Relaxed surfaces of CuTiO3 (P21/c)

Miller indices refer to the conventional cell with roughly a = 4.9 Å, b = 6.9 Å, c = 6.4 Å, beta = 93.6°. A slab's termination, or an adsorbate's site, needn't be the most stable one. Unless it was free, the lattice is the bulk crystal's, which may come from another functional.

A (12-2) slab (20 Cu, 60 O and 20 Ti atoms, net moment 20 μB), relaxed in r2SCAN:
100
Lattice="9.4418 0 0 -3.8437 10.5733 0 0 0 25.7406" pbc="T T F"
O 4.222 3.622 7.612
O 2.789 8.445 7.92
O 1.005 0.26 8.021
O 1.561 3.295 7.957
O 5.642 7.636 7.989
Cu 2.752 4.745 8.118
Cu -0.031 4.209 8.445
Cu 2.244 10.134 8.39
Cu -1.943 9.342 8.479
O 1.091 5.849 8.622
O -1.019 7.697 8.556
O 6.066 1.397 8.677
O -0.617 2.361 8.677
Ti 6.972 6.614 8.737
O -1.77 4.917 8.803
Ti 1.44 1.712 8.919
Ti 4.038 7.713 8.943
Ti 4.532 2.615 8.958
O 3.932 5.88 9.101
O 3.303 1.205 9.191
O 0.844 9.327 9.361
Ti 0.793 7.416 9.545
Ti 7.455 2.234 9.815
O 5.874 3.286 10.306
O 3.434 3.538 10.442
O 4.397 8.899 10.4
O -2.351 9.448 10.371
O 6.632 6.749 10.515
O 2.423 7.325 10.535
Cu 4.325 0.022 10.643
Cu 2.826 5.383 10.604
Cu 5.5 10.49 10.69
O 0.977 1.641 10.83
Cu 7.461 5.065 10.859
O 7.708 0.882 10.973
O -0.964 3.51 11.071
O -0.194 7.177 11.186
Ti -1.759 8.218 11.552
Ti 4.694 3.071 11.778
O 1.333 4.864 11.771
O 4.144 1.336 11.939
Ti 3.261 8.617 11.91
Ti 0.633 3.154 11.967
O 1.602 9.501 12.137
O -1.03 9.598 12.613
O 6.327 2.614 12.841
O 7.026 5.241 12.769
Cu 2.541 0.924 12.87
Cu 7.262 0.924 12.87
O 4.321 4.557 12.879
Cu 0.619 6.21 12.87
Cu 5.34 6.21 12.87
O 6.36 7.864 12.862
O 4.354 9.807 12.899
O 3.654 7.18 12.972
O 2.268 2.823 13.127
O -0.363 2.92 13.604
O 0.939 0.511 13.801
Ti 7.42 3.804 13.831
Ti 0.605 9.267 13.774
O -0.095 7.556 13.97
Ti 5.986 9.35 13.962
Ti 2.998 4.203 14.189
O 1.433 5.244 14.554
O 2.202 8.911 14.67
O 6.816 0.965 14.767
O 4.105 0.206 14.911
Cu 3.219 7.356 14.881
Cu 0.757 1.826 15.097
Cu 5.181 1.931 15.05
Cu -1.587 7.038 15.137
O -1.185 5.096 15.206
O 4.049 5.672 15.225
O 6.283 3.522 15.341
O -2.195 8.883 15.299
O 3.59 2.973 15.37
O 4.806 9.134 15.434
Ti 3.225 10.187 15.925
Ti 0.445 5.005 16.195
O 0.395 3.094 16.38
O 1.779 0.643 16.549
O 6.749 6.541 16.639
Ti 3.643 0.136 16.822
Ti 6.642 4.707 16.797
Ti -3.293 9.806 16.783
O 3.009 7.504 16.937
Ti 3.709 5.807 17.003
O 8.458 0.45 17.063
O 0.148 6.572 17.119
O 1.856 10.06 17.064
O 2.258 4.724 17.185
Cu 3.182 3.079 17.262
Cu 1.27 8.212 17.296
Cu 8.436 2.287 17.351
Cu -1.514 7.676 17.622
O 4.077 1.587 17.72
O 7.892 3.976 17.821
O 5.039 4.785 17.752
O -0.322 9.126 17.783
O -2.983 8.799 18.129

A (100) slab (12 Cu, 36 O and 12 Ti atoms, net moment 12 μB), relaxed in r2SCAN:
60
Lattice="6.4157 0 0 0 6.9272 0 0 0 31.0559" pbc="T T F"
O 3.391 5.149 7.45
O 0.183 5.241 7.45
Ti 1.785 5.157 8.32
Ti 4.993 5.234 8.32
O 5.054 3.725 9.273
O 1.847 6.666 9.273
O 1.748 3.846 9.64
O 4.956 6.545 9.64
Cu 3.258 0.117 10.588
Cu 0.051 3.347 10.588
Cu 3.421 3.632 10.573
Cu 0.213 6.759 10.573
O 1.622 0.681 11.469
O 4.83 2.783 11.469
O 3.03 4.805 12.183
O 6.238 5.586 12.183
O 4.208 0.393 12.255
O 1 3.071 12.255
Ti 1.313 4.782 13.049
Ti 4.521 5.609 13.049
Ti 1.518 1.338 13.148
Ti 4.726 2.125 13.148
O 5.07 3.862 13.89
O 1.862 6.529 13.89
O 6.216 1.322 14.007
O 3.008 2.141 14.007
O 1.246 4.101 14.737
O 4.453 6.289 14.737
Cu 2.828 0 15.528
Cu 6.036 0 15.528
Cu 2.828 3.464 15.528
Cu 6.036 3.464 15.528
O 1.203 0.638 16.319
O 4.411 2.826 16.319
O 2.649 4.786 17.049
O 5.857 5.605 17.049
O 3.795 0.398 17.166
O 0.587 3.066 17.166
Ti 0.931 4.802 17.908
Ti 4.139 5.589 17.908
Ti 1.136 1.318 18.007
Ti 4.344 2.146 18.007
O 4.657 3.856 18.801
O 1.449 6.534 18.801
O 5.835 1.341 18.873
O 2.627 2.122 18.873
O 0.827 4.144 19.587
O 4.035 6.246 19.587
Cu 5.444 0.169 20.483
Cu 2.236 3.295 20.483
Cu 5.606 3.58 20.468
Cu 2.398 6.81 20.468
O 0.701 0.383 21.415
O 3.909 3.081 21.415
O 3.81 0.261 21.783
O 0.602 3.202 21.783
Ti 0.664 1.693 22.736
Ti 3.872 1.771 22.736
O 5.473 1.686 23.606
O 2.265 1.778 23.606

A (120) slab (16 Cu, 48 O and 16 Ti atoms, net moment 12 μB), relaxed in r2SCAN with the first 36 atoms held:
80
Lattice="6.4157 0 0 0.7591 11.9398 0 0 0 26.8287" pbc="T T F"
O 3.42 1.447 11.142
O 6.22 11.498 11.371
Ti 1.698 0.763 11.665
Ti 2.269 6.695 11.692
O 0.212 1.944 11.84
O 5.551 8.922 11.897
Cu 0.38 3.96 12.004
Cu 3.587 3.96 12.004
Cu 0.759 9.93 12.004
Cu 3.967 9.93 12.004
O 2.383 10.939 12.111
O 0.547 5.977 12.168
Ti 4.906 1.226 12.316
Ti 5.477 7.158 12.343
O 1.714 8.362 12.637
O 3.754 6.474 12.866
O 1.964 3.732 12.992
O 4.542 2.85 13.279
O 2.253 1.111 13.55
O 4.832 0.228 13.837
O 3.8 9.427 13.963
O 5.841 7.538 14.192
Ti 1.889 2.734 14.513
Ti 2.078 8.742 14.486
O 5.171 4.961 14.718
O 7.008 9.924 14.661
Cu 0 0 14.825
Cu 3.208 0 14.825
Cu 0.38 5.97 14.825
Cu 3.587 5.97 14.825
O 2.003 6.979 14.932
O 0.167 2.016 14.989
Ti 5.285 9.206 15.137
Ti 5.097 3.198 15.164
O 1.334 4.402 15.458
O 3.375 2.513 15.687
O 3.084 9.086 8.089
O 4.424 11.641 8.149
O 3.852 5.19 8.45
O 0.745 6.207 8.739
O 2.378 2.883 8.803
O 6.646 3.891 8.784
Ti 3.055 10.746 8.846
Ti 2.08 4.75 8.971
Cu 0.948 8.067 8.984
O 0.663 9.981 9.012
O 5.499 1.137 9.119
Cu 0.719 2.04 9.09
Cu 3.844 1.88 9.16
Cu 4.011 8.042 9.283
Ti 5.429 5.228 9.395
Ti 5.894 11.256 9.497
O 1.427 0.359 9.768
O 2.379 7.695 10.229
O 4.253 10.281 10.17
O 5.075 6.906 10.336
O 2.455 4.966 10.752
O 5.187 4.256 10.977
O 2.367 11.644 15.852
O 5.1 10.934 16.077
O 2.48 8.994 16.493
O 5.175 8.205 16.6
O 3.301 5.619 16.659
O 5.368 3.601 17.061
Ti 1.66 4.644 17.332
Ti 2.126 10.672 17.434
Cu 3.543 7.858 17.545
Cu 6.077 1.921 17.739
Cu 2.951 2.081 17.668
O 1.297 2.823 17.709
O 0.476 5.919 17.817
Cu 6.607 7.834 17.845
Ti 5.474 11.15 17.858
O 0.149 0.07 18.045
O 4.417 1.077 18.026
Ti 4.5 5.154 17.982
O 6.81 9.693 18.089
O 3.703 10.71 18.379
O 3.13 4.259 18.68
O 4.47 6.814 18.74

A (010) slab (16 Cu, 48 O and 16 Ti atoms, net moment 11.3 μB), relaxed in r2SCAN with the first 28 atoms held:
80
Lattice="6.4157 0 0 0.7591 9.7248 0 0 0 28.5543" pbc="T T F"
O 4.542 3.218 11.88
O 4.922 8.08 11.88
O 1.964 4.103 12.158
O 2.343 8.965 12.158
O 0.167 1.547 12.789
Ti 1.889 2.408 12.818
O 0.547 6.409 12.789
Ti 2.269 7.27 12.818
O 3.375 1.547 13.646
Ti 5.097 2.408 13.617
O 3.754 6.409 13.646
Ti 5.477 7.27 13.617
O 5.171 4.103 14.277
O 5.551 8.965 14.277
O 1.334 3.218 14.555
O 1.714 8.08 14.555
Cu 0 0 14.95
Cu 3.208 0 14.95
Cu 0.38 4.862 14.95
Cu 3.587 4.862 14.95
O 5.461 1.644 15.344
O 5.841 6.507 15.344
O 1.624 0.759 15.622
O 2.003 5.622 15.622
Ti 1.698 2.455 16.282
O 3.42 3.316 16.253
Ti 2.078 7.317 16.282
O 3.8 8.178 16.253
O 5.538 4.626 7.366
O 1.391 3.392 7.711
O 1.809 8.419 7.719
Cu 0.727 5.041 7.997
Cu 3.989 4.742 8.127
Cu 0.294 0.264 8.166
O 2.429 5.712 8.321
O 2.072 0.928 8.477
O 5.226 1.335 8.501
Cu 3.822 0.073 8.64
O 6.606 6.573 8.805
Ti 2 7.372 9.122
Ti 1.828 2.561 9.221
O 4.018 8.076 9.24
O 3.542 3.37 9.4
Ti 4.986 2.422 10.146
O 6.654 3.24 10.177
Ti 5.434 7.325 10.159
O 7.049 8.403 10.225
O 5.182 5.597 10.795
O 4.799 0.781 10.998
O 2.238 1.617 11.137
O 2.557 6.492 11.104
Cu 6.785 4.842 11.444
Cu 0.015 0.044 11.517
Cu 3.567 4.875 11.464
Cu 3.953 9.72 11.537
Ti 4.972 2.592 17.016
Ti 5.332 7.313 16.979
O 6.657 3.375 17.056
O 7.022 8.148 17.064
O 5.241 5.774 17.912
O 4.908 1.048 18.125
O 2.131 1.797 18.157
O 2.587 6.627 18.169
Cu 0.808 9.723 18.35
Cu 3.124 0.177 18.405
Cu 0.401 4.952 18.479
Cu 3.598 5.014 18.561
O 4.924 8.327 18.645
O 4.572 3.373 18.758
O 2.344 9.2 19.286
O 1.959 4.396 19.365
Ti 1.858 2.655 19.807
Ti 2.322 7.476 19.804
Ti 4.909 1.887 20.004
O 0.592 7.205 20.421
Ti 5.395 8.1 20.382
O 6.583 2.395 20.492
O 4.884 0.112 20.72
O 3.297 2.281 20.829
O 3.79 7.294 20.89

A (111) slab (16 Cu, 48 O and 16 Ti atoms, net moment 15.7 μB), relaxed in r2SCAN with the first 30 atoms held:
80
Lattice="8.3558 0 0 3.1382 7.8692 0 0 0 27.8461" pbc="T T F"
O 3.455 0.841 11.673
Ti 8.027 2.929 12.025
O 4.371 4.465 12.249
Cu 5.218 1.278 12.28
O 1.573 2.76 12.277
Cu 2.609 5.212 12.28
O 9.202 5.959 12.311
O 3.645 7.665 12.283
Ti 5.547 7.496 12.535
O 6.98 1.714 12.887
O 6.254 6.025 13.52
O 8.007 3.992 13.713
O 5.037 0.033 13.759
Ti 8.155 5.907 13.799
Cu 7.826 0.392 13.923
Cu 5.218 4.327 13.923
Ti 2.28 2.746 14.047
O 2.26 0.751 14.087
O 2.428 4.661 14.133
O 4.182 2.628 14.326
O 3.455 6.939 14.959
Ti 4.889 1.158 15.311
O 1.233 2.694 15.535
O 6.79 0.989 15.563
Cu 7.826 3.441 15.566
O 6.064 4.188 15.597
O 8.862 5.893 15.569
Cu 5.218 7.376 15.566
Ti 2.408 5.724 15.822
O 6.98 7.812 16.174
O 8.451 7.004 6.156
Cu 5.988 0.628 6.784
O 8.218 3.951 7.259
Ti 8.559 5.67 7.408
O 10.383 5.699 7.763
O 6.589 1.802 8.017
Cu 8.295 2.717 8.669
O 7.578 6.272 8.88
O 3.7 1.216 9.04
Ti 2.83 4.705 9.004
O 4.653 4.36 9.109
Cu 5.993 7.29 9.187
O 4.169 7.751 9.155
O 1.761 3.269 9.318
Ti 5.463 1.404 9.438
O 9.379 7.759 10.184
O 8.124 1.823 10.404
Cu 2.573 2.031 10.499
O 2.701 5.76 10.478
Ti 11.357 7.775 10.451
Cu 8.398 6.068 10.583
Ti 5.454 4.552 10.752
O 5.486 2.538 10.863
O 5.638 6.396 10.9
O 7.38 4.385 11.01
O 3.105 4.268 16.805
O 4.917 2.293 16.945
Ti 5.012 4.23 17.098
O 5.029 6.143 17.108
Cu 2.052 2.524 17.197
Cu 7.78 6.549 17.3
Ti 7.456 0.903 17.395
O 7.77 2.931 17.427
O 10.598 6.842 17.365
O 1.013 0.83 17.785
Cu 4.518 1.248 18.497
O 8.626 5.367 18.545
O 6.365 0.913 18.749
O 2.978 2.4 18.789
Ti 4.939 7.315 18.842
O 6.776 7.359 18.773
O 5.771 4.166 18.939
Cu 10.4 5.826 18.939
Ti 7.662 3.879 18.953
O 3.761 5.96 19.596
Cu 4.248 4.198 20.123
O 8.674 3.085 20.192
O 1.829 0.484 20.43
Ti 2 2.27 20.35
O 3.185 3.262 21.284

A (001) slab (8 Cu, 24 O and 8 Ti atoms, net moment 8 μB), relaxed in r2SCAN with the first 15 atoms held:
40
Lattice="4.8772 0 0 0 6.9272 0 0 0 26.4591" pbc="T T F"
O 4.243 0.672 11.028
Ti 2.548 1.332 10.97
O 0.883 4.136 11.107
Ti 2.579 4.796 11.165
O 3.312 3.069 11.587
O 1.555 1.303 12.62
Cu 0 0 12.667
Cu 0 3.464 12.667
O 3.322 5.624 12.713
O 1.565 3.858 13.746
Ti 2.298 2.131 14.168
O 3.994 2.791 14.227
O 0.634 6.255 14.305
Ti 2.33 5.595 14.363
O 3.062 0.394 14.785
O 2.624 3.656 6.972
O 2.757 0.116 7.282
Ti 2.889 1.96 7.73
Ti 2.517 5.286 7.838
O 4.525 2.105 8.25
O 0.863 5.206 8.419
O 1.995 2.148 9.385
Cu 0.33 3.312 9.47
O 3.479 4.948 9.492
Cu 0.107 6.308 9.764
O 1.803 6.573 10.611
Cu 4.608 0.001 15.831
O 1.271 2.158 15.821
Cu 4.673 3.531 15.863
O 3.12 4.785 15.909
O 1.282 6.484 16.903
O 3.69 0.781 17.339
Ti 1.892 1.29 17.389
O 0.38 4.118 17.618
Ti 2.169 4.803 17.619
O 2.692 3.022 18.05
Cu 4.44 2.559 18.393
Cu 4.378 6.788 18.845
O 0.815 1.247 18.932
O 2.972 5.628 18.976

A (010) slab (8 Cu, 24 O and 8 Ti atoms, net moment 8 μB), relaxed in r2SCAN with the first 14 atoms held:
40
Lattice="4.8772 0 0 -0.4993 6.3963 0 0 0 28.2762" pbc="T T F"
O 1.315 4.278 11.602
O 0.634 1.638 11.88
O 3.322 0.046 12.511
Ti 2.33 1.696 12.54
Ti 2.08 4.894 13.339
O 3.072 3.244 13.368
O 0.384 4.836 13.999
O 1.565 1.08 14.277
Cu 0 0 14.671
Cu -0.25 3.198 14.671
O 2.813 5.317 15.066
O 3.994 1.56 15.344
Ti 2.298 1.502 16.004
O 1.306 3.152 15.975
O 1.221 0.946 7.511
Cu 4.509 0.144 7.726
O 3.659 1.806 8.065
O 3.15 5 8.143
Cu 4.307 3.585 8.225
Ti 2.075 1.577 8.937
O 1.141 3.27 9.03
Ti 2.034 4.718 9.93
O 1.117 6.325 9.909
O 3.732 4.774 10.636
O 3.032 2.126 10.789
Cu 0.007 0.005 11.233
Cu 4.599 3.19 11.241
Ti 2.047 4.724 16.793
O 1.07 6.379 16.867
O 3.696 4.767 17.549
O 3.081 2.132 17.739
Cu 4.616 3.171 18.203
Cu -0.486 6.359 18.318
O 1.234 4.288 18.478
O 0.634 1.61 18.976
Ti 2.412 1.657 19.404
O 3.357 0.035 19.591
Ti 2.03 4.78 20.145
O 2.774 3.028 20.458
O 0.718 5.229 21.018

A (110) slab (12 Cu, 36 O and 12 Ti atoms, net moment 12 μB), relaxed in r2SCAN with the first 24 atoms held:
60
Lattice="6.4157 0 0 0.3795 8.4634 0 0 0 26.6395" pbc="T T F"
Cu 3.208 5.67 11.33
Cu 6.416 5.67 11.33
O 3.375 8.327 11.305
O 3.041 3.013 11.355
O 6.249 3.714 11.847
Ti 1.318 2.542 12.076
O 5.082 1.309 12.2
O 1.584 5.784 12.338
Ti 4.526 3.196 12.535
O 4.162 5.048 12.902
O 1.244 1.028 13.084
Cu 2.828 0.041 13.32
Cu 6.036 0.041 13.32
O 4.792 7.518 13.555
O 1.874 3.498 13.737
Ti 1.51 5.35 14.104
O 4.452 2.762 14.302
O 0.955 7.237 14.439
Ti 4.718 6.004 14.563
O 6.203 4.832 14.792
O 2.661 0.219 15.335
Cu 2.828 2.876 15.31
Cu 6.036 2.876 15.31
O 2.995 5.533 15.285
O 3.28 5.724 7.384
O 6.472 6.182 7.704
Cu 6.289 8.069 8.127
O 5.084 3.899 8.327
Ti 1.743 5.48 8.252
O 1.655 8.454 8.329
Ti 4.775 5.741 8.482
O 1.736 3.728 8.717
O 4.653 7.727 8.904
Cu 6.434 2.822 9.202
Cu 3.487 3.033 9.307
O 4.849 1.751 9.523
O 2.176 6.259 9.826
Ti 1.833 8.269 10.079
O 4.815 5.541 10.344
O 1.02 1.639 10.388
Ti 4.679 0.277 10.602
O 6.606 7.654 10.868
O 5.859 0.918 15.802
Ti 1.318 8.282 16.069
O 5.134 6.92 16.184
O 1.188 3.065 16.313
Ti 4.181 0.233 16.494
O 3.859 2.275 16.837
O 1.221 6.806 17.1
Cu 2.574 5.563 17.306
Cu 6.057 5.795 17.478
O 1.297 0.893 17.736
O 4.295 4.913 17.921
Ti 1.007 2.878 18.161
O 4.33 8.202 18.186
Ti 4.17 3.18 18.374
O 1.032 4.722 18.359
Cu 2.709 0.799 18.918
O 5.768 2.607 18.933
O 2.579 2.677 19.294

A (121) slab (20 Cu, 60 O and 20 Ti atoms, net moment 18 μB), relaxed in r2SCAN with the first 36 atoms held:
100
Lattice="8.3558 0 0 -2.0794 10.1853 0 0 0 27.3959" pbc="T T F"
Ti 2.809 4.001 11.45
O 0.349 7.697 11.466
O 4.711 3.76 11.634
Ti 6.076 8.984 11.552
O 1.763 2.573 11.874
O 8.175 0.7 12.157
O -0.846 5.382 12.158
Cu 2.609 0.987 12.428
Cu 5.747 6.08 12.428
O 5.398 1.274 12.7
O 3.984 6.777 12.699
O 1.376 9.587 12.982
O -1.573 8.4 13.223
Ti 5.418 3.176 13.305
O 2.789 4.462 13.391
Ti 0.329 8.159 13.407
O 7.32 2.974 13.532
Cu 0 4.711 13.698
Cu 3.138 9.804 13.698
O 1.036 6.449 13.864
Ti 8.027 1.264 13.989
O 5.566 4.96 14.005
Ti 2.938 6.247 14.091
O 1.573 1.023 14.173
O 4.901 10.021 14.414
O 4.371 2.645 14.697
O 2.958 8.148 14.696
Cu 2.609 3.343 14.968
Cu 5.747 8.435 14.968
O 0.846 4.04 15.238
O 0.181 8.723 15.239
O 6.593 6.85 15.522
Ti 2.28 0.439 15.844
O 3.645 5.663 15.762
O -0.349 1.725 15.93
Ti 5.547 5.422 15.946
O 3.811 1.965 7.429
O 1.339 4.474 7.653
Cu 5.591 2.046 7.815
O 2.82 6.984 7.81
O 6.828 3.374 8.11
Ti 2.93 8.647 8.264
O 1.133 9.749 8.305
Cu 2.967 5.066 8.445
O 5.043 8.344 8.39
O 0.915 1.549 8.54
Ti 0.319 3.377 8.502
O 5.995 0.372 8.596
Ti 2.852 1.406 8.768
Cu 5.811 10.115 8.765
O 4.878 5.301 9.002
Ti 5.844 6.82 9.108
O -0.712 6.416 9.199
O 2.922 3.408 9.594
Cu 5.716 3.74 9.795
Cu 0.542 8.839 9.913
O 2.412 8.495 9.968
O -1.306 9.379 10.056
O 0.225 3.999 10.248
O 6.545 2.176 10.512
O 3.677 0.977 10.581
Ti 0.192 5.927 10.745
Ti 5.495 0.733 10.897
O 5.722 7.176 10.893
O 2.124 5.736 10.954
Cu -0.021 2.358 11.208
Cu 3.155 7.463 11.24
O 4.233 9.252 11.415
O 4.163 0.225 15.946
Cu 5.199 1.9 16.246
Cu -0.003 7.07 16.221
O 6.156 3.681 16.434
O 2.552 2.23 16.553
Ti -0.269 3.551 16.614
Ti 2.748 8.675 16.565
O 4.614 8.511 16.808
O 1.767 7.183 16.916
O -0.401 5.427 17.146
O -0.9 10.111 17.193
Cu 7.864 0.668 17.396
O 6.123 1.121 17.699
Cu 2.548 5.707 17.794
O 5.336 6.106 17.845
O 0.493 3.047 18.187
Ti 2.302 2.633 18.345
O 2.218 9.349 18.4
O 3.38 4.135 18.521
Ti 5.512 7.924 18.455
Cu 0.231 9.525 18.761
O -0.896 7.733 18.9
O 5.658 9.917 18.886
Cu 5.115 4.573 19.023
Ti -0.397 5.883 18.959
O 2.598 1.144 19.215
Ti 3.74 10.107 19.244
O 1.292 5.776 19.262
O 4.3 8.137 19.666
O 6.809 4.595 19.784
Cu 6.333 2.852 20.169
O 5.71 1.177 20.456

A (121) slab (20 Cu, 60 O and 20 Ti atoms, net moment 17.1 μB), relaxed in r2SCAN with the first 34 atoms held:
100
Lattice="8.3558 0 0 -2.0794 10.1853 0 0 0 27.1256" pbc="T T F"
O 1.036 1.737 11.325
Ti 5.947 6.738 11.45
O 5.566 0.249 11.466
Ti 2.938 1.536 11.552
O -0.507 6.497 11.634
O 4.901 5.31 11.874
O 2.958 3.437 12.157
O 2.292 8.119 12.158
Cu 5.747 3.724 12.428
Cu 0.529 8.817 12.428
O 0.181 4.011 12.7
O -1.233 9.514 12.699
O 6.593 2.138 12.982
O 3.645 0.952 13.223
Ti 0.2 5.913 13.305
Ti 5.547 0.71 13.407
O 5.928 7.199 13.391
O 2.102 5.711 13.532
Cu 0 2.356 13.698
Cu 3.138 7.448 13.698
O 4.174 9.186 13.864
Ti 2.809 4.001 13.989
O 0.349 7.697 14.005
Ti 6.076 8.984 14.091
O 4.711 3.76 14.173
O 1.763 2.573 14.414
O 8.175 0.7 14.696
O -0.846 5.382 14.697
Cu 2.609 0.987 14.968
Cu 5.747 6.08 14.968
O 5.398 1.274 15.239
O 3.984 6.777 15.238
O 1.376 9.587 15.522
O -1.573 8.4 15.762
O 7.523 0.229 6.893
O 7.201 4.9 7.557
O 2.135 5.97 7.553
Cu 0.679 4.863 7.67
O 4.734 7.528 7.654
Cu 4.172 9.366 7.78
Ti 8.059 1.409 8.065
O 0.874 2.989 8.093
O 1.847 0.592 8.289
O 6.395 2.394 8.334
Cu 6.455 7.477 8.34
O 4.335 4.433 8.423
Ti 3.673 6.16 8.367
Cu 2.538 2.425 8.749
Ti 6.151 4.242 8.789
O -0.14 7.88 8.87
O 2.639 9.213 9.005
Ti 0.715 9.473 9.05
O 6.067 6.122 9.642
O 7.578 0.619 9.656
Cu 0.52 6.363 9.817
Cu 5.796 1.394 9.908
O 3.888 1.944 10.043
O 3.252 6.732 10.112
O 1.382 4.758 10.324
O 6.862 3.651 10.597
Ti 3.331 8.652 10.767
O 0.615 9.859 10.832
Ti 0.299 3.463 11.002
O 5.205 8.427 10.99
Cu 3.136 5.066 11.121
Cu -2.064 10.158 11.175
Ti 5.417 3.147 15.841
O 7.3 2.974 15.855
O 2.953 4.445 15.893
Ti 0.25 8.183 16.003
Cu -0.015 4.738 16.169
O 0.972 6.465 16.349
Cu 3.116 9.848 16.298
Ti 7.917 1.231 16.546
O 5.796 4.904 16.644
Ti 2.937 6.322 16.682
O 1.456 0.95 16.788
O 4.796 10.144 17.116
O 4.283 2.507 17.188
O 2.802 8.185 17.201
Cu 2.628 3.334 17.386
O 1.038 4.192 17.542
O 0.176 8.627 17.948
O 3.808 5.799 18.157
O 7.671 2.252 18.322
Ti 5.593 5.278 18.474
Ti 1.955 0.481 18.563
O 6.218 7.139 18.718
Cu -0.316 7.019 18.899
Cu 4.624 2.081 19.014
Ti 0.274 3.492 19.013
Ti 2.258 8.582 18.954
O 3.806 0.319 19.079
O 1.972 2.448 19.052
O -0.73 5.15 19.199
Cu 5.538 8.836 19.231
O 5.301 3.744 19.361
O 1.379 7.084 19.516
O -1.404 10.011 19.52
O 3.817 8.585 19.751

A (111) slab (16 Cu, 48 O and 16 Ti atoms, net moment 12.6 μB), relaxed in r2SCAN with the first 29 atoms held:
80
Lattice="8.3558 0 0 3.1382 7.8692 0 0 0 27.6527" pbc="T T F"
O 6.593 2.612 11.883
Ti 2.809 4.7 12.235
O 3.645 1.567 12.493
Cu 8.356 3.049 12.49
O 4.711 4.531 12.487
O 7.51 6.236 12.459
Cu 5.747 6.984 12.49
O 3.984 7.731 12.521
Ti 5.547 1.398 12.745
O 1.763 3.486 13.097
O 9.392 7.796 13.73
O 2.789 5.763 13.923
O 8.175 1.804 13.969
Ti 11.294 7.678 14.009
Cu 2.609 2.163 14.133
Cu 8.356 6.098 14.133
O 5.398 2.523 14.297
Ti 5.418 4.518 14.257
O 5.566 6.433 14.343
O 7.32 4.4 14.536
O 3.455 0.841 15.169
Ti 8.027 2.929 15.521
O 4.371 4.465 15.745
Cu 5.218 1.278 15.776
O 1.573 2.76 15.773
Cu 2.609 5.212 15.776
O 9.202 5.959 15.807
O 3.645 7.665 15.779
Ti 5.547 7.496 16.031
O 8.568 1.557 6.816
O 6.821 4.547 6.963
O 3.137 6.454 7.091
O 5.741 1.602 7.28
Ti 7.155 2.695 7.285
Cu 4.044 0.764 7.526
Ti 0.675 0.049 7.731
O 5.72 7.422 7.657
Ti 6.468 5.768 8.25
O 1.751 4.152 8.322
Cu 10.029 6.098 8.281
O 7.523 2.887 9.031
Cu 3.555 4.164 9.014
O 8.169 6.144 9.021
O 10.715 7.827 9.052
Cu 5.95 1.058 9.247
O 4.189 1.81 9.326
O 5.269 4.906 9.314
Ti 9.283 3.273 9.705
O 1.265 1.382 9.995
O 6.228 7.342 10.627
Ti 3.092 1.288 10.667
O 2.721 3.472 10.678
Cu 5.844 3.944 10.825
Cu 3.168 7.747 10.794
Ti 8.46 6.379 10.946
O 5.669 0.347 11.022
O 8.538 4.31 11.015
O 10.419 6.145 11.232
O 7.015 1.69 16.381
O 6.189 5.991 17.1
O 8.029 4.018 17.215
O 5.011 0.113 17.284
Cu 5.162 4.197 17.408
Ti 8.15 5.992 17.376
O 2.279 0.837 17.465
Cu 7.949 0.446 17.565
O 4.116 2.645 17.559
Ti 2.161 2.819 17.576
O 2.542 4.693 17.615
Ti 5.069 1.395 18.697
Cu 7.61 2.91 18.678
O 3.676 7.194 18.786
O 9.371 2.568 18.919
O 5.913 3.41 18.89
O 8.908 6.045 18.96
O 6.968 1.202 19.103
Cu 2.165 0.14 19.209
Ti 2.469 5.786 19.199
O 3.817 0.795 19.752
O 2.98 4.843 20.424

A (111) slab (16 Cu, 48 O and 16 Ti atoms, net moment 12.6 μB), relaxed in r2SCAN with the first 29 atoms held:
80
Lattice="8.3558 0 0 3.1382 7.8692 0 0 0 27.6527" pbc="T T F"
O 6.593 2.612 11.883
Ti 2.809 4.7 12.235
O 3.645 1.567 12.493
Cu 8.356 3.049 12.49
O 4.711 4.531 12.487
O 7.51 6.236 12.459
Cu 5.747 6.984 12.49
O 3.984 7.731 12.521
Ti 5.547 1.398 12.745
O 1.763 3.486 13.097
O 9.392 7.796 13.73
O 2.789 5.763 13.923
O 8.175 1.804 13.969
Ti 11.294 7.678 14.009
Cu 2.609 2.163 14.133
Cu 8.356 6.098 14.133
O 5.398 2.523 14.297
Ti 5.418 4.518 14.257
O 5.566 6.433 14.343
O 7.32 4.4 14.536
O 3.455 0.841 15.169
Ti 8.027 2.929 15.521
O 4.371 4.465 15.745
Cu 5.218 1.278 15.776
O 1.573 2.76 15.773
Cu 2.609 5.212 15.776
O 9.202 5.959 15.807
O 3.645 7.665 15.779
Ti 5.547 7.496 16.031
O 8.531 1.548 6.78
O 6.792 4.537 6.966
O 3.065 6.443 6.995
O 5.718 1.585 7.285
Ti 7.132 2.683 7.28
Cu 4.001 0.763 7.55
O 5.676 7.402 7.648
Ti 0.62 0.008 7.661
Cu 9.997 6.079 8.247
O 1.743 4.132 8.318
Ti 6.447 5.759 8.253
O 7.52 2.874 9.019
Cu 3.537 4.166 8.999
O 8.147 6.14 9.017
O 10.726 7.808 9.031
Cu 5.943 1.044 9.241
O 4.17 1.791 9.316
O 5.251 4.895 9.32
Ti 9.268 3.268 9.714
O 1.244 1.402 10.066
O 6.22 7.342 10.626
Ti 3.078 1.287 10.678
O 2.728 3.482 10.672
Cu 5.829 3.949 10.845
Cu 3.169 7.747 10.788
Ti 8.459 6.379 10.944
O 5.672 0.346 11.016
O 8.527 4.311 11.014
O 10.414 6.142 11.233
O 7.014 1.689 16.379
O 6.191 5.996 17.098
O 8.027 4.017 17.215
O 5.011 0.115 17.283
Cu 5.163 4.199 17.412
Ti 8.149 5.992 17.376
O 2.275 0.836 17.464
Cu 7.95 0.446 17.564
O 4.112 2.645 17.566
Ti 2.161 2.819 17.578
O 2.539 4.695 17.614
Ti 5.068 1.395 18.698
Cu 7.612 2.909 18.681
O 3.676 7.194 18.785
O 9.374 2.568 18.922
O 5.915 3.406 18.892
O 8.906 6.046 18.96
O 6.969 1.2 19.101
Cu 2.165 0.138 19.208
Ti 2.467 5.787 19.198
O 3.817 0.791 19.752
O 2.978 4.843 20.423
